Relaxed structures: P42/mnm IrO2(110) on C2/m Lu2Si2O7(010)

3 cells of IrO2(110) on 2 of Lu2Si2O7(010), with [1-1-1] along [101]; the film is strained by +4.0% and −1.1% in the plane and +0.2% along its normal. The learned potential PET-MAD placed the film on the substrate, for up to three pairs of terminations. DFT then relaxed up to 6 Å on each side of the interface, with the rest of the substrate held and the rest of the film rigid, and the same atoms of each slab alone.

The interface (24 Ir, 20 Lu, 118 O and 20 Si atoms), relaxed in r2SCAN+rVV10:
182
Lattice="3.2907 6.5516 0 -6.1081 6.5516 0 0 0 48" pbc="T T F"
O 0.819 1.763 7.213
Lu -0.708 3.27 7.208
O -2.22 4.79 7.212
O -0.59 8.315 7.213
Lu -2.116 9.822 7.208
O -3.628 11.341 7.212
Si -3.011 5.116 8.572
Si 1.688 5.116 8.572
O -3.758 6.55 8.597
O 0.942 6.55 8.597
Si -4.504 7.983 8.574
Si 0.195 7.983 8.574
O -1.823 2.465 8.739
O 0.416 4.083 8.734
O -3.231 9.016 8.739
O -0.993 10.634 8.734
O 0.686 1.53 9.941
O -2.095 5.016 9.941
O -0.722 8.082 9.941
O -3.503 11.568 9.941
Lu -0.701 3.276 10.422
Lu -2.11 9.828 10.422
Lu -1.41 6.551 11.329
Lu 3.289 6.551 11.329
O -1.407 1.712 11.746
O -0.002 4.839 11.747
O -2.816 8.264 11.746
O -1.411 11.391 11.747
O -3.054 3.276 13.081
O 1.645 3.276 13.081
Si -3.782 4.728 13.081
Si 0.917 4.728 13.081
O -2.574 5.811 13.081
O 2.125 5.811 13.081
O -4.942 7.293 13.081
O -0.243 7.293 13.081
Si -3.735 8.375 13.081
Si 0.964 8.375 13.081
O -1.399 1.722 14.42
O -0.01 4.83 14.42
O -2.808 8.273 14.42
O -1.418 11.382 14.42
Lu 0 0 14.765
Lu -1.409 6.552 14.765
Lu -0.704 3.276 15.765
Lu -2.113 9.827 15.765
O 0.695 1.554 16.11
O -2.103 4.997 16.11
O -0.714 8.106 16.11
O -3.512 11.549 16.11
O -1.87 2.535 17.449
O 0.461 4.017 17.449
Si -3.031 5.099 17.449
Si 1.669 5.099 17.449
O -3.758 6.552 17.449
O 0.941 6.552 17.449
Si -4.486 8.004 17.449
Si 0.213 8.004 17.449
O -3.279 9.086 17.449
O -0.948 10.568 17.449
O 0.695 1.554 18.788
O -2.103 4.997 18.788
O -0.714 8.106 18.788
O -3.512 11.549 18.788
Lu -0.704 3.276 19.133
Lu -2.113 9.827 19.133
Lu 0 0 20.133
Lu -1.409 6.552 20.133
O -1.399 1.722 20.477
O -0.01 4.83 20.477
O -2.808 8.273 20.477
O -1.418 11.382 20.477
O -3.054 3.276 21.816
O 1.645 3.276 21.816
Si -3.782 4.728 21.816
Si 0.917 4.728 21.816
O -2.574 5.811 21.816
O 2.125 5.811 21.816
O -4.942 7.293 21.816
O -0.243 7.293 21.816
Si -3.735 8.375 21.816
Si 0.964 8.375 21.816
O -0.059 4.863 23.106
O -1.475 11.317 23.128
O -1.428 1.661 23.151
O -2.805 8.254 23.158
Lu -1.382 6.584 23.519
Lu -6.073 6.57 23.556
Lu -0.899 3.345 24.35
Lu -2.208 9.783 24.514
O -2.449 5.054 24.578
O -3.62 11.442 24.649
O 0.525 1.79 24.934
O -0.748 7.975 25.125
O 0.138 4.412 25.874
Si 1.593 5.105 26.001
Si -3.293 5.252 25.962
O -4.449 6.416 25.96
O -1.913 2.698 26.106
O 1.345 6.703 26.171
O -3.242 8.673 26.245
O -0.998 10.515 26.187
Si -4.728 8.004 26.286
Si 0.375 7.995 26.321
O -2.14 5.515 27.047
O -3.777 10.969 27.201
Lu -0.915 3.808 27.579
O 0.541 1.824 27.708
Lu -2.182 9.793 27.726
O -0.18 8.228 27.882
O 0.435 4.952 28.894
O -2.394 11.582 28.929
O -2.66 4.659 29.028
Ir 0.414 1.651 29.845
O -1.15 2.906 29.785
O -4.122 6.928 29.945
O 2.092 6.962 29.879
Ir 0.484 8.191 29.894
O -4.121 9.482 29.966
O -1.06 9.473 30.011
Ir -4.2 4.955 30.143
Ir -1.084 4.961 30.147
Ir 2.056 4.985 30.053
O -1.078 6.933 30.112
Ir -2.62 8.138 30.148
O 0.51 5.029 31.29
O -2.495 11.601 31.291
O -2.635 4.997 31.353
O 0.411 1.768 31.88
O 0.608 8.348 31.903
O -2.541 8.627 32.009
Ir -1.134 1.809 33.153
O -1.071 3.826 33.208
Ir -2.625 5.099 33.234
Ir 0.504 5.096 33.21
O -4.174 6.367 33.181
O -1.05 6.372 33.176
O 2.084 6.359 33.19
Ir -4.123 8.385 33.178
Ir -0.965 8.387 33.182
O -4.063 10.392 33.226
O -0.906 10.394 33.232
Ir -2.473 11.646 33.211
O 0.43 1.829 34.41
O -2.546 8.381 34.41
O 0.587 8.381 34.41
O -2.625 5.106 35.145
O 0.508 5.106 35.145
O -2.467 11.658 35.145
Ir 0.429 1.83 36.375
O -1.123 3.1 36.376
Ir -4.191 5.105 36.372
Ir -1.058 5.105 36.372
Ir 2.075 5.105 36.372
O -4.127 7.109 36.383
O -0.994 7.109 36.383
O 2.139 7.108 36.383
Ir -2.546 8.381 36.375
Ir 0.587 8.381 36.375
O -4.098 9.651 36.376
O -0.966 9.651 36.376
O -2.625 5.091 37.58
O 0.508 5.091 37.58
O -2.467 11.642 37.58
O 0.428 1.841 38.322
O -2.547 8.392 38.322
O 0.585 8.392 38.322
Ir -2.625 5.123 39.488
Ir 0.508 5.123 39.488
Ir -2.467 11.674 39.488
Ir -1.137 1.847 39.582
O -1.072 3.862 39.626
O -4.178 6.381 39.628
O -1.045 6.381 39.628
O 2.088 6.381 39.628
Ir -4.113 8.398 39.582
Ir -0.98 8.398 39.582
O -4.047 10.414 39.626
O -0.914 10.414 39.626
O 0.428 1.846 40.734
O -2.547 8.398 40.734
O 0.586 8.398 40.734

The strained slab of P42/mnm IrO2(110) alone (24 Ir and 48 O atoms), relaxed in r2SCAN+rVV10:
72
Lattice="3.2907 6.5516 0 -6.1081 6.5516 0 0 0 25.6" pbc="T T F"
O -2.64 5.107 6.867
O 0.492 5.107 6.867
O -2.482 11.658 6.867
O -1.136 3.089 8.004
Ir -4.207 5.106 8.033
Ir -1.074 5.106 8.033
Ir 2.059 5.106 8.033
O -4.144 7.122 8.004
O -1.011 7.122 8.004
O 2.122 7.122 8.004
O -4.111 9.641 8.004
O -0.978 9.641 8.004
Ir 0.414 1.83 8.111
Ir -2.561 8.382 8.111
Ir 0.572 8.382 8.111
O -2.64 5.102 9.268
O 0.492 5.103 9.268
O -2.483 11.654 9.268
O 0.414 1.815 10.015
O -2.561 8.367 10.015
O 0.572 8.367 10.015
Ir -1.153 1.821 11.22
O -1.089 3.833 11.206
Ir -2.64 5.097 11.211
Ir 0.493 5.097 11.211
O -4.192 6.361 11.21
O -1.059 6.36 11.21
O 2.074 6.361 11.21
Ir -4.128 8.373 11.22
Ir -0.995 8.372 11.22
O -4.064 10.385 11.206
O -0.931 10.384 11.206
Ir -2.482 11.649 11.211
O 0.414 1.82 12.433
O -2.561 8.371 12.433
O 0.572 8.371 12.433
O -2.64 5.097 13.167
O 0.493 5.097 13.167
O -2.483 11.648 13.167
Ir 0.413 1.82 14.398
O -1.139 3.09 14.398
Ir -4.207 5.095 14.395
Ir -1.074 5.095 14.395
Ir 2.059 5.095 14.395
O -4.143 7.099 14.406
O -1.01 7.099 14.406
O 2.123 7.099 14.406
Ir -2.562 8.372 14.398
Ir 0.571 8.372 14.398
O -4.114 9.642 14.398
O -0.981 9.641 14.398
O -2.641 5.081 15.602
O 0.492 5.081 15.602
O -2.483 11.633 15.602
O 0.412 1.831 16.345
O -2.563 8.383 16.345
O 0.57 8.383 16.345
Ir -2.641 5.113 17.511
Ir 0.492 5.113 17.511
Ir -2.483 11.665 17.511
Ir -1.153 1.837 17.605
O -1.088 3.852 17.649
Ir -4.128 8.389 17.605
Ir -0.996 8.389 17.605
O -4.063 10.404 17.649
O -0.93 10.404 17.649
O -4.193 6.372 17.651
O -1.06 6.372 17.651
O 2.073 6.372 17.651
O 0.412 1.837 18.756
O -2.563 8.388 18.756
O 0.57 8.388 18.756
